Relaxed surfaces of RuMg2O3Ca3 (P4/mmm)

Miller indices refer to the conventional cell with roughly a = 3.4 Å, c = 11.6 Å. A slab's termination, or an adsorbate's site, needn't be the most stable one. Unless it was free, the lattice is the bulk crystal's, which may come from another functional.

A (001) slab (3 Ca, 2 Mg, 3 O and 1 Ru atoms), relaxed in r2SCAN+rVV10 with the first 2 atoms held:
9
Lattice="3.3661 0 0 0 3.3661 0 0 0 24.5817" pbc="T T F"
Ca 0 0 12.268
O 1.683 1.683 12.298
Mg 1.683 1.683 7.482
Ru 0 0 8.84
Mg 1.683 1.683 10.183
O 0 0 14.679
Ca 1.683 1.683 14.675
Ca 0 0 17.043
O 1.683 1.683 17.02
